Relaxed point defects in MoSe2S2W (P3m1)

Each is one defect in a periodic cell, named by the atoms that it adds and removes. Nearby atoms may have rearranged, and its site needn't be the most stable one. Unless it was free, the lattice is the bulk crystal's, which may come from another functional.

Mo in place of one Se atom (Mo10S18Se17W9, charge +2), loosely relaxed in r2SCAN+rVV10:
54
Lattice="9.7068 0 0 4.8534 8.4063 0 0 0 12.7628" pbc="T T T"
Se 1.611 0.878 1.646
Se 4.836 0.884 1.635
Se 8.062 0.875 1.646
Se 3.211 3.688 1.63
Se 6.454 3.689 1.633
Se 9.689 3.695 1.632
Se 4.836 6.487 1.635
Se 8.071 6.486 1.628
Se 11.304 6.48 1.627
S 9.728 1.915 4.823
S 6.497 1.916 4.941
S 8.063 4.744 4.921
S 11.448 4.72 4.889
S 9.743 7.519 4.945
S 13.002 7.462 4.915
S 3.248 1.87 4.987
S 4.912 4.702 4.95
S 6.52 7.581 4.988
W 9.759 3.789 6.322
W 8.17 0.977 6.397
W 4.92 0.959 6.489
W 1.53 1.07 6.51
W 3.307 3.757 6.469
W 6.498 3.776 6.484
W 4.916 6.574 6.471
W 8.144 6.602 6.481
W 11.356 6.568 6.451
Se 11.349 4.629 8.142
Se 13.004 7.512 8.141
Se 3.239 1.899 8.184
Se 6.566 1.927 8.243
Se 4.883 4.712 8.185
Se 8.11 4.703 8.218
Se 9.763 7.497 8.188
Se 6.47 7.577 8.185
Mo 9.213 2.357 8.299
S 1.585 0.896 11.185
S 4.838 0.888 11.186
S 8.091 0.893 11.191
S 9.675 3.635 11.165
S 3.219 3.685 11.18
S 6.45 3.685 11.186
S 4.835 6.491 11.182
S 8.07 6.491 11.183
S 11.306 6.489 11.18
Mo 3.212 1.816 12.7
Mo 6.452 1.815 12.703
Mo 9.688 1.805 12.731
Mo 4.828 4.617 12.698
Mo 8.064 4.612 12.693
Mo 11.3 4.611 12.685
Mo 6.446 7.421 12.699
Mo 9.687 7.419 12.698
Mo 12.921 7.415 12.7

Mo in place of one Se atom (Mo10S18Se17W9, charge -2), loosely relaxed in r2SCAN+rVV10:
54
Lattice="9.7068 0 0 4.8534 8.4063 0 0 0 12.7628" pbc="T T T"
Mo 9.724 7.444 0.038
Mo 12.905 7.458 0.05
Mo 3.189 1.71 0.103
Mo 9.744 1.731 0.102
Mo 6.46 1.844 0.066
Mo 4.864 4.639 0.068
Mo 8.072 4.625 0.075
Mo 11.321 4.613 0.086
Se 11.316 6.502 1.746
Se 4.81 0.877 1.786
Se 8.128 0.889 1.79
Se 3.224 3.647 1.757
Se 9.726 3.643 1.768
Se 6.466 3.719 1.787
Se 8.12 6.622 1.788
Se 4.822 6.653 1.794
Mo 1.642 0.047 2.26
S 6.465 7.61 4.723
S 3.237 1.914 4.795
S 6.474 1.936 4.817
S 9.712 1.919 4.788
S 4.849 4.733 4.79
S 8.095 4.738 4.793
S 11.323 4.725 4.809
S 9.707 7.533 4.791
S 12.944 7.534 4.795
W 1.619 1.019 6.339
W 4.856 0.979 6.327
W 8.106 0.99 6.328
W 3.252 3.795 6.326
W 6.471 3.83 6.326
W 9.699 3.786 6.33
W 4.854 6.605 6.31
W 8.099 6.614 6.312
W 11.325 6.616 6.325
Se 3.253 1.93 8.041
Se 6.472 1.942 8.028
Se 9.699 1.932 8.045
Se 4.851 4.744 8.029
Se 8.096 4.744 8.026
Se 11.321 4.729 8.02
Se 6.47 7.538 8.011
Se 9.7 7.528 8.038
Se 12.953 7.529 8.034
S 1.614 0.854 11.287
S 4.846 0.913 11.312
S 8.093 0.921 11.321
S 6.458 3.704 11.314
S 4.79 6.472 11.259
S 8.142 6.454 11.251
S 11.324 6.457 11.288
S 3.223 3.638 11.357
S 9.709 3.64 11.358
Mo 6.476 7.368 12.707

Mo in place of one Se atom (Mo10S18Se17W9, charge -4), relaxed in r2SCAN+rVV10:
54
Lattice="9.7068 0 0 4.8534 8.4063 0 0 0 12.7628" pbc="T T T"
Se 1.613 0.925 1.64
Se 3.259 3.705 1.637
Se 6.469 3.727 1.642
Se 4.839 6.549 1.63
Se 8.104 6.543 1.618
Se 11.313 6.531 1.588
Se 8.1 0.926 1.663
Se 4.857 0.956 1.706
Se 9.691 3.736 1.654
S 9.718 1.87 4.809
S 4.838 4.662 4.795
S 3.235 1.858 4.923
S 6.483 1.868 4.925
S 8.094 4.668 4.913
S 11.319 4.668 4.918
S 6.469 7.475 4.91
S 9.713 7.477 4.907
S 12.942 7.467 4.917
W 4.854 0.94 6.418
W 1.52 0.992 6.449
W 8.219 0.992 6.444
W 9.706 3.637 6.433
W 3.283 3.765 6.419
W 6.401 3.8 6.414
W 4.86 6.445 6.415
W 8.102 6.546 6.426
W 11.326 6.532 6.419
Se 3.159 1.898 8.127
Se 6.541 1.908 8.102
Se 8.088 4.611 8.109
Se 11.306 4.579 8.127
Se 6.421 7.49 8.113
Se 9.715 7.478 8.137
Se 13.006 7.501 8.109
Se 4.845 4.664 8.176
Mo 9.71 1.855 8.367
S 4.873 0.965 11.094
S 8.123 0.956 11.127
S 9.693 3.699 11.146
S 1.587 0.958 11.162
S 3.263 3.712 11.177
S 6.464 3.718 11.18
S 4.843 6.528 11.176
S 8.118 6.535 11.191
S 11.302 6.529 11.204
Mo 3.296 1.834 12.688
Mo 6.457 1.84 12.694
Mo 9.674 1.903 12.713
Mo 8.092 4.62 12.689
Mo 11.305 4.578 12.687
Mo 4.86 4.653 12.7
Mo 6.463 7.472 12.685
Mo 12.942 7.519 12.68
Mo 9.698 7.6 12.683

Mo in place of one Se atom (Mo10S18Se17W9, charge +1, atomic moments summing to 0.9 μB), loosely relaxed in r2SCAN+rVV10:
54
Lattice="9.7068 0 0 4.8534 8.4063 0 0 0 12.7628" pbc="T T T"
Se 1.618 0.842 1.647
Se 4.844 0.85 1.639
Se 8.071 0.842 1.648
Se 3.217 3.657 1.629
Se 6.467 3.659 1.632
Se 9.697 3.657 1.617
Se 8.083 6.446 1.625
Se 11.311 6.443 1.625
Se 4.844 6.455 1.638
S 9.717 1.95 4.837
S 4.868 4.758 4.924
S 8.035 4.772 4.892
S 11.4 4.757 4.891
S 9.724 7.533 4.946
S 3.242 1.91 4.956
S 6.49 1.914 4.956
S 6.485 7.598 4.984
S 12.954 7.575 4.977
W 9.71 3.801 6.318
W 3.282 3.781 6.448
W 6.461 3.792 6.445
W 4.874 0.984 6.483
W 1.544 1.109 6.493
W 8.196 1.106 6.485
W 4.873 6.616 6.473
W 8.119 6.614 6.47
W 11.323 6.591 6.467
Se 3.225 1.938 8.182
Se 6.523 1.952 8.186
Se 11.334 4.622 8.161
Se 4.864 4.738 8.158
Se 8.093 4.655 8.173
Se 9.724 7.516 8.182
Se 6.457 7.592 8.163
Se 12.976 7.576 8.153
Mo 9.634 2.508 8.503
S 9.689 3.582 11.138
S 1.599 0.856 11.184
S 4.845 0.855 11.187
S 8.087 0.856 11.189
S 3.232 3.651 11.178
S 6.452 3.652 11.181
S 4.843 6.46 11.182
S 8.079 6.46 11.177
S 11.316 6.459 11.177
Mo 3.222 1.783 12.703
Mo 6.458 1.784 12.705
Mo 9.694 1.763 12.724
Mo 4.838 4.585 12.698
Mo 8.073 4.576 12.679
Mo 11.31 4.575 12.675
Mo 6.457 7.384 12.701
Mo 9.694 7.386 12.698
Mo 12.929 7.383 12.701

Mo in place of one Se atom (Mo10S18Se17W9, charge -1, atomic moments summing to 2.7 μB), loosely relaxed in r2SCAN+rVV10:
54
Lattice="9.7068 0 0 4.8534 8.4063 0 0 0 12.7628" pbc="T T T"
Mo 6.481 1.814 0.024
Mo 9.762 1.782 0.007
Mo 4.857 4.607 0.018
Mo 8.095 4.607 0.039
Mo 11.321 4.615 0.019
Mo 9.714 7.41 0.012
Mo 12.931 7.409 0.018
Se 4.802 0.872 1.704
Se 8.154 0.867 1.713
Se 3.207 3.629 1.698
Se 9.763 3.613 1.725
Se 6.478 3.682 1.727
Se 4.879 6.536 1.695
Se 11.324 6.481 1.71
Se 8.054 6.574 1.717
Mo 1.762 0.818 2.081
S 3.203 1.901 4.86
S 6.458 1.911 4.857
S 9.701 1.907 4.866
S 4.84 4.713 4.854
S 8.077 4.714 4.854
S 11.312 4.714 4.856
S 6.456 7.546 4.851
S 9.695 7.519 4.854
S 12.93 7.519 4.855
W 1.604 0.986 6.409
W 4.842 0.98 6.381
W 8.079 0.98 6.385
W 3.225 3.783 6.381
W 6.461 3.784 6.379
W 9.699 3.786 6.383
W 4.844 6.588 6.377
W 8.08 6.59 6.376
W 11.317 6.588 6.379
Se 3.23 1.916 8.091
Se 6.456 1.913 8.083
Se 9.684 1.919 8.094
Se 4.841 4.715 8.079
Se 8.075 4.717 8.079
Se 11.313 4.716 8.083
Se 6.458 7.509 8.086
Se 9.693 7.515 8.08
Se 12.932 7.513 8.083
S 1.63 0.874 11.217
S 4.887 0.869 11.244
S 3.236 3.7 11.246
S 4.836 6.476 11.25
S 8.101 0.875 11.268
S 6.489 3.686 11.279
S 9.707 3.674 11.275
S 8.109 6.464 11.257
S 11.326 6.478 11.253
Mo 3.22 1.788 12.733
Mo 6.479 7.432 12.729

One S vacancy (Mo19S37Se38W19, charge -2, atomic moments summing to 1.8 μB), relaxed in r2SCAN+rVV10:
113
Lattice="-11.3246 -8.4063 0 -12.9424 5.6042 0 -6.4712 0 -12.7628" pbc="T T T"
Mo -21.039 -6.541 -12.759
Mo -11.327 -0.928 -12.759
Mo -12.931 1.864 -12.76
Se -16.175 -7.475 -11.152
Se -14.563 -4.673 -11.151
Se -25.884 -1.867 -11.152
Se -24.266 -4.659 -11.109
Se -21.033 -4.66 -11.108
Se -17.803 -4.678 -11.15
Se -22.65 -1.861 -11.146
Se -19.419 -1.87 -11.148
Se -16.184 -1.876 -11.147
Se -12.953 -1.878 -11.107
Se -9.696 -1.874 -11.109
Se -24.266 0.944 -11.148
Se -21.027 0.94 -11.149
Se -17.789 0.928 -11.149
Se -14.566 0.925 -11.109
Se -11.324 0.932 -11.096
Se -8.079 0.926 -11.11
Se -19.404 3.733 -11.146
Se -16.167 3.73 -11.15
S -17.799 -6.536 -7.929
S -14.56 -6.536 -7.93
S -25.887 -3.735 -7.927
S -22.651 -3.735 -7.924
S -19.414 -3.736 -7.926
S -16.18 -3.736 -7.927
S -12.944 -3.736 -7.927
S -9.708 -3.735 -7.927
S -24.27 -0.933 -7.927
S -21.033 -0.933 -7.927
S -17.797 -0.934 -7.927
S -14.562 -0.934 -7.925
S -11.325 -0.933 -7.925
S -8.09 -0.933 -7.925
S -19.415 1.87 -7.927
S -16.179 1.87 -7.927
S -12.944 1.87 -7.926
S -9.708 1.869 -7.926
S -17.798 4.669 -7.929
W -16.18 -7.471 -6.406
W -21.033 -4.67 -6.398
W -17.796 -4.671 -6.397
W -14.563 -4.671 -6.398
W -11.327 -4.669 -6.399
W -25.889 -1.868 -6.399
W -22.652 -1.866 -6.398
W -19.415 -1.867 -6.398
W -16.18 -1.869 -6.397
W -12.944 -1.868 -6.398
W -9.708 -1.867 -6.397
W -6.472 -1.866 -6.397
W -21.033 0.936 -6.399
W -17.797 0.935 -6.399
W -14.562 0.935 -6.399
W -11.326 0.935 -6.398
W -8.089 0.935 -6.397
W -16.181 3.739 -6.398
W -12.946 3.738 -6.397
Se -17.792 -6.539 -4.697
Se -14.566 -6.539 -4.698
Se -11.328 -6.536 -4.699
Se -22.651 -3.734 -4.698
Se -19.414 -3.735 -4.698
Se -16.179 -3.737 -4.695
Se -12.945 -3.736 -4.698
Se -9.708 -3.734 -4.697
Se -21.032 -0.932 -4.699
Se -17.797 -0.932 -4.698
Se -14.561 -0.933 -4.698
Se -11.326 -0.932 -4.698
Se -8.088 -0.931 -4.695
Se -4.855 -0.927 -4.697
Se -19.414 1.871 -4.699
Se -16.179 1.871 -4.699
Se -12.944 1.87 -4.698
Se -9.707 1.869 -4.697
Se -14.564 4.674 -4.696
S -13.016 -7.477 -1.576
S -17.756 -4.729 -1.576
S -14.599 -4.732 -1.576
S -11.342 -4.681 -1.594
S -8.087 -4.66 -1.601
S -22.658 -1.873 -1.6
S -19.404 -1.875 -1.601
S -16.179 -1.874 -1.59
S -12.954 -1.878 -1.6
S -9.701 -1.867 -1.591
S -6.437 -1.807 -1.577
S -3.269 -1.803 -1.575
S -14.561 0.949 -1.6
S -11.308 0.928 -1.6
S -8.013 0.929 -1.575
S -17.794 0.952 -1.593
S -12.945 3.74 -1.591
S -9.689 3.725 -1.595
Mo -11.336 -6.548 -0.072
Mo -19.399 -3.743 -0.072
Mo -16.177 -3.743 -0.062
Mo -12.957 -3.743 -0.07
Mo -9.713 -3.742 -0.08
Mo -6.472 -3.723 -0.071
Mo -21.03 -0.934 -0.085
Mo -17.795 -0.926 -0.079
Mo -14.561 -0.927 -0.08
Mo -11.329 -0.94 -0.08
Mo -8.081 -0.934 -0.062
Mo -1.622 -0.932 -0.062
Mo -16.176 1.884 -0.071
Mo -12.932 1.866 -0.08
Mo -9.69 1.858 -0.071
Mo -11.315 4.665 -0.08
